Relaxed structures: Pm-3m PrHg(110) on Fm-3m TaN(100)

6 cells of PrHg(110) on 13 of TaN(100), with [001] along [015]; the film is strained by +3.4% and −2.5% in the plane and +0.4% along its normal. The learned potential PET-MAD placed the film on the substrate, for up to three pairs of terminations. DFT then relaxed up to 6 Å on each side of the interface, with the rest of the substrate held and the rest of the film rigid, and the same atoms of each slab alone.

The interface (30 Hg, 78 N, 30 Pr and 78 Ta atoms), relaxed in r2SCAN+rVV10:
216
Lattice="-9.3095 -6.2063 0 6.2063 -9.3095 0 0 0 38.4" pbc="T T F"
N -3.381 -12.513 6.616
N -0.277 -12.513 6.616
N -6.484 -9.41 6.616
N -3.381 -9.41 6.616
N -0.277 -9.41 6.616
N 2.826 -9.41 6.616
N 5.929 -9.41 6.616
N -6.484 -6.307 6.616
N -3.381 -6.307 6.616
N -0.277 -6.307 6.616
N 2.826 -6.307 6.616
N -3.381 -3.204 6.616
N -0.277 -3.204 6.616
Ta -1.831 -14.068 6.977
Ta -4.934 -10.965 6.977
Ta -1.831 -10.965 6.977
Ta 1.273 -10.965 6.977
Ta -8.037 -7.862 6.977
Ta -4.934 -7.862 6.977
Ta -1.831 -7.862 6.977
Ta 1.272 -7.862 6.977
Ta 4.376 -7.862 6.977
Ta -4.934 -4.759 6.977
Ta -1.831 -4.759 6.977
Ta 1.272 -4.759 6.977
Ta -1.831 -1.655 6.977
Ta -3.341 -12.491 8.902
Ta -0.238 -12.491 8.902
Ta -6.444 -9.388 8.902
Ta -3.341 -9.388 8.902
Ta -0.238 -9.388 8.902
Ta 2.865 -9.388 8.902
Ta 5.969 -9.388 8.902
Ta -6.444 -6.285 8.902
Ta -3.341 -6.285 8.902
Ta -0.238 -6.285 8.902
Ta 2.865 -6.285 8.902
Ta -3.341 -3.182 8.902
Ta -0.238 -3.182 8.902
N -1.789 -14.04 9.153
N -4.892 -10.936 9.153
N -1.789 -10.936 9.153
N 1.314 -10.936 9.153
N -7.995 -7.833 9.153
N -4.892 -7.833 9.153
N -1.789 -7.833 9.153
N 1.314 -7.833 9.153
N 4.418 -7.833 9.153
N -4.892 -4.73 9.153
N -1.789 -4.73 9.153
N 1.314 -4.73 9.153
N -1.789 -1.627 9.153
N -3.404 -12.505 11.157
N -0.301 -12.505 11.157
N -6.507 -9.402 11.157
N -3.404 -9.402 11.157
N -0.301 -9.402 11.157
N 2.802 -9.402 11.157
N 5.905 -9.402 11.157
N -6.507 -6.299 11.157
N -3.404 -6.299 11.157
N -0.301 -6.299 11.157
N 2.802 -6.299 11.157
N -3.404 -3.196 11.157
N -0.301 -3.196 11.157
Ta -1.844 -14.054 11.368
Ta -4.947 -10.951 11.368
Ta -1.844 -10.951 11.368
Ta 1.259 -10.951 11.368
Ta -8.05 -7.848 11.368
Ta -4.947 -7.848 11.368
Ta -1.844 -7.848 11.368
Ta 1.259 -7.848 11.368
Ta 4.362 -7.848 11.368
Ta -4.947 -4.745 11.368
Ta -1.844 -4.745 11.368
Ta 1.259 -4.745 11.368
Ta -1.844 -1.641 11.368
Ta -3.156 -15.336 13.348
Ta -3.162 -12.21 13.342
Ta -6.273 -9.133 13.348
Ta -3.155 -9.133 13.342
Ta -0.039 -9.129 13.341
Ta 3.04 -9.093 13.341
Ta -6.242 -6.002 13.332
Ta -3.192 -5.987 13.346
Ta -0.06 -5.999 13.325
Ta -3.141 -2.93 13.334
Ta -0.061 -12.211 13.355
Ta 3.071 -6.029 13.35
Ta -0.028 -2.93 13.351
N -1.614 -13.777 13.631
N 1.513 -10.689 13.624
N -7.801 -7.565 13.62
N -4.719 -7.578 13.623
N -1.621 -7.563 13.571
N 1.487 -7.553 13.623
N -1.614 -1.374 13.584
N -4.722 -10.675 13.666
N -1.612 -10.677 13.658
N 4.611 -7.574 13.664
N -1.605 -4.476 13.667
N 1.501 -4.502 13.67
N -4.73 -4.444 13.664
N -6.369 -9.254 15.623
N -0.021 -9.29 15.577
N 6.092 -9.304 15.614
N -3.232 -9.092 15.615
N 2.937 -9.09 15.598
N -3.228 -6.117 15.648
N -0.152 -6.073 15.599
N -6.237 -5.994 15.604
N -3.158 -3.053 15.583
N -0.065 -2.937 15.645
N -3.197 -12.263 15.664
N -0.136 -12.242 15.701
Ta -1.593 -7.709 15.733
N 3.039 -6.13 15.716
Ta -1.707 -13.915 15.821
Ta 1.57 -10.785 15.847
Ta -4.88 -7.656 15.825
Ta -7.763 -7.607 15.827
Ta 1.308 -7.639 15.823
Ta -1.774 -1.437 15.752
Ta -4.72 -10.694 15.885
Ta -1.691 -10.666 15.883
Ta 4.602 -7.694 15.868
Ta 1.425 -4.596 15.9
Ta -4.737 -4.471 15.903
Ta -1.636 -4.548 15.885
Ta 3.245 -9.227 17.828
Ta -0.333 -9.142 17.82
Ta -3.056 -6.01 17.839
Ta -0.176 -3.052 17.845
Ta -3.142 -15.318 17.897
Ta -3.161 -12.395 17.878
Ta 0.14 -12.319 17.941
Ta -6.13 -9.241 17.903
Ta -3.341 -9.236 17.904
N -1.69 -7.578 17.881
Ta -6.498 -6.05 17.869
Ta 0.016 -6.019 17.912
Ta 2.866 -5.942 17.925
N -1.573 -1.474 17.899
N -1.56 -13.715 18.036
N 1.456 -10.539 18.014
N -7.873 -7.715 18.001
N 1.469 -7.709 17.951
N -4.729 -7.513 17.983
Ta -3.341 -2.963 17.956
N -1.651 -10.815 18.089
N 4.525 -7.55 18.1
N -4.745 -4.699 18.146
N -4.743 -10.886 18.153
N -1.654 -4.482 18.192
N 1.462 -4.359 18.183
Pr 1.42 -8.985 20.395
Pr -4.75 -6.637 20.482
Pr 1.392 -2.133 20.51
Pr -1.725 -11.006 20.596
Hg 4.38 -10.417 20.608
Hg -1.625 -7.776 20.591
Pr 4.576 -7.203 20.624
Hg -1.606 -14.503 20.672
Hg -4.884 -9.791 20.747
Pr -1.657 -4.452 20.719
Hg 1.421 -12.365 20.765
Hg 1.474 -5.765 20.772
Pr -0.166 -13.412 23.321
Hg -0.048 -10.081 23.301
Pr 6.063 -9.304 23.332
Pr -3.235 -8.751 23.346
Hg 2.866 -7.99 23.308
Hg -6.341 -7.467 23.321
Pr -0.173 -6.738 23.347
Hg -3.349 -5.375 23.347
Pr 2.965 -4.65 23.348
Hg -3.273 -12.109 23.386
Pr 2.998 -11.342 23.362
Hg -0.073 -3.354 23.36
Hg -1.671 -14.504 26.016
Hg 1.432 -12.435 26.016
Pr -1.671 -11.142 26.016
Hg 4.535 -10.366 26.016
Hg -4.774 -9.849 26.016
Pr 1.432 -9.073 26.016
Hg -1.671 -7.78 26.016
Pr 4.535 -7.004 26.016
Pr -4.774 -6.487 26.016
Hg 1.432 -5.711 26.016
Pr -1.671 -4.418 26.016
Pr 1.432 -2.35 26.016
Pr -0.116 -13.474 28.773
Pr 2.987 -11.405 28.773
Pr 6.091 -9.336 28.773
Pr -3.219 -8.819 28.773
Pr -0.116 -6.75 28.773
Pr 2.987 -4.681 28.773
Hg -3.216 -12.176 28.886
Hg -0.113 -10.107 28.886
Hg 2.99 -8.038 28.886
Hg -6.319 -7.521 28.886
Hg -3.216 -5.452 28.886
Hg -0.113 -3.383 28.886
Hg -1.665 -14.525 31.529
Hg 1.438 -12.456 31.529
Hg 4.541 -10.388 31.529
Hg -4.768 -9.87 31.529
Hg -1.665 -7.801 31.529
Hg 1.438 -5.733 31.529
Pr -1.664 -11.163 31.593
Pr 1.44 -9.094 31.593
Pr 4.543 -7.025 31.593
Pr -4.767 -6.508 31.593
Pr -1.664 -4.439 31.593
Pr 1.44 -2.371 31.593

The slab of Fm-3m TaN(100) alone (78 N and 78 Ta atoms), relaxed in r2SCAN+rVV10:
156
Lattice="-9.3095 -6.2063 0 6.2063 -9.3095 0 0 0 25.6" pbc="T T F"
N -3.381 -12.513 7.028
N -0.277 -12.513 7.028
N -6.484 -9.41 7.028
N -3.381 -9.41 7.028
N -0.277 -9.41 7.028
N 2.826 -9.41 7.028
N 5.929 -9.41 7.028
N -6.484 -6.307 7.028
N -3.381 -6.307 7.028
N -0.277 -6.307 7.028
N 2.826 -6.307 7.028
N -3.381 -3.204 7.028
N -0.277 -3.204 7.028
Ta -1.831 -14.068 7.389
Ta -4.934 -10.965 7.389
Ta -1.831 -10.965 7.389
Ta 1.273 -10.965 7.389
Ta -8.037 -7.862 7.389
Ta -4.934 -7.862 7.389
Ta -1.831 -7.862 7.389
Ta 1.272 -7.862 7.389
Ta 4.376 -7.862 7.389
Ta -4.934 -4.759 7.389
Ta -1.831 -4.759 7.389
Ta 1.272 -4.759 7.389
Ta -1.831 -1.655 7.389
Ta -3.341 -12.491 9.314
Ta -0.238 -12.491 9.314
Ta -6.444 -9.388 9.314
Ta -3.341 -9.388 9.314
Ta -0.238 -9.388 9.314
Ta 2.865 -9.388 9.314
Ta 5.969 -9.388 9.314
Ta -6.444 -6.285 9.314
Ta -3.341 -6.285 9.314
Ta -0.238 -6.285 9.314
Ta 2.865 -6.285 9.314
Ta -3.341 -3.182 9.314
Ta -0.238 -3.182 9.314
N -1.789 -14.04 9.565
N -4.892 -10.936 9.565
N -1.789 -10.936 9.565
N 1.314 -10.936 9.565
N -7.995 -7.833 9.565
N -4.892 -7.833 9.565
N -1.789 -7.833 9.565
N 1.314 -7.833 9.565
N 4.418 -7.833 9.565
N -4.892 -4.73 9.565
N -1.789 -4.73 9.565
N 1.314 -4.73 9.565
N -1.789 -1.627 9.565
N -3.404 -12.505 11.569
N -0.301 -12.505 11.569
N -6.507 -9.402 11.569
N -3.404 -9.402 11.569
N -0.301 -9.402 11.569
N 2.802 -9.402 11.569
N 5.905 -9.402 11.569
N -6.507 -6.299 11.569
N -3.404 -6.299 11.569
N -0.301 -6.299 11.569
N 2.802 -6.299 11.569
N -3.404 -3.196 11.569
N -0.301 -3.196 11.569
Ta -1.844 -14.054 11.78
Ta -4.947 -10.951 11.78
Ta -1.844 -10.951 11.78
Ta 1.259 -10.951 11.78
Ta -8.05 -7.848 11.78
Ta -4.947 -7.848 11.78
Ta -1.844 -7.848 11.78
Ta 1.259 -7.848 11.78
Ta 4.362 -7.848 11.78
Ta -4.947 -4.745 11.78
Ta -1.844 -4.745 11.78
Ta 1.259 -4.745 11.78
Ta -1.844 -1.641 11.78
Ta -3.083 -15.407 13.743
Ta -3.087 -12.301 13.744
Ta 0.019 -12.303 13.744
Ta -6.186 -9.199 13.743
Ta -3.087 -9.198 13.744
Ta 0.015 -9.198 13.742
Ta 3.122 -9.2 13.743
Ta -6.192 -6.096 13.744
Ta -3.083 -6.096 13.745
Ta 0.017 -6.095 13.744
Ta 3.122 -6.097 13.743
Ta -3.09 -2.993 13.744
Ta 0.019 -2.991 13.742
N 1.554 -10.751 14.049
N 1.554 -7.651 14.049
N -4.651 -4.549 14.049
N -1.549 -13.856 14.053
N -4.651 -10.755 14.052
N -1.549 -10.755 14.052
N -7.754 -7.653 14.053
N -1.548 -7.65 14.053
N 4.658 -7.652 14.051
N -4.652 -7.649 14.053
N -1.549 -4.545 14.051
N 1.556 -4.547 14.05
N -1.547 -1.445 14.05
N -3.188 -12.374 16.015
N -0.084 -12.372 16.016
N -6.289 -9.271 16.017
N -3.19 -9.266 16.018
N -0.09 -9.268 16.013
N 3.016 -9.268 16.012
N 6.12 -9.268 16.017
N -6.294 -6.167 16.015
N -3.187 -6.162 16.015
N -0.086 -6.164 16.015
N 3.014 -6.165 16.014
N -3.195 -3.059 16.013
N -0.086 -3.061 16.014
Ta -1.624 -13.918 16.244
Ta -4.729 -10.817 16.244
Ta -1.629 -10.812 16.242
Ta 1.471 -10.809 16.242
Ta -7.835 -7.714 16.244
Ta -4.732 -7.706 16.244
Ta -1.627 -7.707 16.243
Ta 1.475 -7.715 16.24
Ta 4.576 -7.708 16.243
Ta -4.728 -4.609 16.241
Ta -1.626 -4.6 16.241
Ta 1.474 -4.607 16.242
Ta -1.631 -1.503 16.241
Ta -2.998 -15.34 18.172
Ta -3.007 -12.244 18.172
Ta 0.086 -12.235 18.17
Ta -6.106 -9.128 18.171
Ta -3 -9.14 18.172
Ta 0.095 -9.133 18.169
Ta 3.209 -9.141 18.168
Ta -6.11 -6.028 18.17
Ta -3.004 -6.048 18.171
Ta 0.09 -6.034 18.169
Ta 3.198 -6.031 18.169
Ta -3.005 -2.942 18.168
Ta 0.098 -2.929 18.171
N -1.471 -13.807 18.573
N -4.578 -10.703 18.565
N -1.474 -10.706 18.572
N 1.63 -10.707 18.558
N -7.678 -7.602 18.57
N -4.574 -7.602 18.57
N -1.469 -7.603 18.574
N 1.632 -7.603 18.559
N 4.734 -7.603 18.567
N -4.577 -4.499 18.561
N -1.474 -4.502 18.568
N 1.631 -4.5 18.563
N -1.472 -1.4 18.564

The strained slab of Pm-3m PrHg(110) alone (30 Hg and 30 Pr atoms), relaxed in r2SCAN+rVV10:
60
Lattice="-9.3095 -6.2063 0 6.2063 -9.3095 0 0 0 25.6" pbc="T T F"
Hg -1.787 -14.58 7.482
Hg 1.316 -12.512 7.482
Pr -1.787 -11.219 7.508
Hg 4.419 -10.443 7.482
Hg -4.891 -9.925 7.482
Pr 1.316 -9.15 7.508
Hg -1.787 -7.857 7.482
Pr 4.419 -7.081 7.508
Pr -4.89 -6.564 7.508
Hg 1.316 -5.788 7.482
Pr -1.787 -4.495 7.508
Pr 1.316 -2.427 7.508
Pr -0.239 -13.541 10.146
Hg -3.342 -12.248 10.073
Pr 2.864 -11.472 10.146
Hg -0.239 -10.179 10.073
Pr 5.967 -9.403 10.146
Pr -3.342 -8.886 10.146
Hg 2.865 -8.11 10.073
Hg -6.445 -7.593 10.073
Pr -0.239 -6.817 10.146
Hg -3.342 -5.524 10.073
Pr 2.864 -4.749 10.146
Hg -0.239 -3.455 10.073
Hg -1.794 -14.57 12.798
Hg 1.309 -12.502 12.798
Pr -1.794 -11.209 12.798
Hg 4.412 -10.433 12.798
Hg -4.897 -9.916 12.798
Pr 1.309 -9.14 12.798
Hg -1.794 -7.847 12.798
Pr 4.412 -7.071 12.798
Pr -4.897 -6.554 12.798
Hg 1.309 -5.778 12.798
Pr -1.794 -4.485 12.798
Pr 1.309 -2.416 12.798
Pr -0.239 -13.541 15.556
Pr 2.864 -11.472 15.556
Pr 5.967 -9.403 15.556
Pr -3.342 -8.886 15.556
Pr -0.239 -6.817 15.556
Pr 2.864 -4.748 15.556
Hg -3.339 -12.242 15.668
Hg -0.236 -10.174 15.668
Hg 2.867 -8.105 15.668
Hg -6.442 -7.588 15.668
Hg -3.339 -5.519 15.668
Hg -0.236 -3.45 15.668
Hg -1.788 -14.592 18.312
Hg 1.315 -12.523 18.312
Hg 4.418 -10.454 18.312
Hg -4.891 -9.937 18.312
Hg -1.788 -7.868 18.312
Hg 1.315 -5.8 18.312
Pr -1.787 -11.23 18.376
Pr 1.316 -9.161 18.376
Pr 4.419 -7.092 18.376
Pr -4.89 -6.575 18.376
Pr -1.787 -4.506 18.376
Pr 1.316 -2.437 18.376
